Relaxed crystal structures

AgSnP2Se6 (C2), relaxed in optB86b-vdW:
{"group": "C2", "cell": {"a": 6.592, "b": 11.424, "c": 7.06, "beta": 108.04}, "sites": [["Ag", "2a", 0, 0, 0], ["Sn", "2a", 0, 0.6639, 0], ["P", "4c", 0.0553, 0.3309, 0.1705], ["Se", "4c", 0.2427, 0.1689, 0.2689], ["Se", "4c", 0.2359, 0.3352, 0.7356], ["Se", "4c", 0.2537, 0.4894, 0.2717]]}

Sn2P2Se6 (R-3), relaxed in optB86b-vdW:
{"group": "R-3", "cell": {"a": 6.89, "c": 19.85}, "sites": [["Sn", "6c", 0, 0, 0.3117], ["P", "6c", 0, 0, 0.0568], ["Se", "18f", 0.2681, -0.0714, 0.089]]}

SnP (P63/mmc), relaxed in optB86b-vdW:
{"group": "P6_3/mmc", "cell": {"a": 3.933, "c": 16.094}, "sites": [["Sn", "4f", "1/3", "2/3", 0.1606], ["P", "4f", "1/3", "2/3", 0.5878]]}

AgP3Se6 (R3), relaxed in optB86b-vdW:
{"group": "R3", "cell": {"a": 6.39, "c": 19.96}, "sites": [["Ag", "3a", 0, 0, 0.672], ["P", "3a", 0, 0, 0.3354], ["P", "3a", 0, 0, 0.0595], ["P", "3a", 0, 0, 0.9476], ["Se", "9b", 0.3188, 0.9661, 0.0903], ["Se", "9b", 0.6537, -0.0249, 0.9159]]}

Ag2PSe3 (R-3), relaxed in optB86b-vdW:
{"group": "R-3", "cell": {"a": 6.587, "c": 21.306}, "sites": [["Ag", "6c", 0, 0, 0.3189], ["Ag", "6c", 0, 0, 0.1876], ["P", "6c", 0, 0, 0.0542], ["Se", "18f", 0.2958, -0.0529, 0.0842]]}

P2Se3 (C2), relaxed in optB86b-vdW:
{"group": "C2", "cell": {"a": 11.913, "b": 4.259, "c": 11.393, "beta": 120.06}, "sites": [["P", "4c", 0.1123, 0, 0.418], ["P", "4c", 0.1655, 0.9923, 0.8556], ["Se", "4c", 0.0203, 0.3097, 0.2228], ["Se", "4c", 0.1608, 0.838, 0.0477], ["Se", "4c", 0.2107, 0.3466, 0.6009]]}

SnSe2 (P-3m1), relaxed in optB86b-vdW:
{"group": "P-3m1", "cell": {"a": 3.857, "c": 6.106}, "sites": [["Sn", "1a", 0, 0, 0], ["Se", "2d", "1/3", "2/3", 0.2619]]}

Sn2P2Se6 (C2/m), relaxed in optB86b-vdW:
{"group": "C2/m", "cell": {"a": 7.709, "b": 12.2, "c": 6.408, "beta": 68.62}, "sites": [["Sn", "4g", 0, 0.3231, 0], ["P", "4i", 0.1578, 0, 0.9369], ["Se", "4i", 0.2207, 0, 0.2472], ["Se", "8j", 0.2526, 0.1485, 0.721]]}

SnSe (Pnma), relaxed in optB86b-vdW:
{"group": "Pnma", "cell": {"a": 11.59, "b": 4.187, "c": 4.455}, "sites": [["Sn", "4c", 0.1186, 0.25, 0.1042], ["Se", "4c", 0.8562, 0.25, 0.4761]]}

AgP3Se6 (R3), relaxed in r2SCAN+rVV10:
{"group": "R3", "cell": {"a": 6.382, "c": 20.139}, "sites": [["Ag", "3a", 0, 0, 0.672], ["P", "3a", 0, 0, 0.3372], ["P", "3a", 0, 0, 0.0595], ["P", "3a", 0, 0, 0.9494], ["Se", "9b", 0.3154, 0.9684, 0.0897], ["Se", "9b", 0.6567, -0.0265, 0.9187]]}
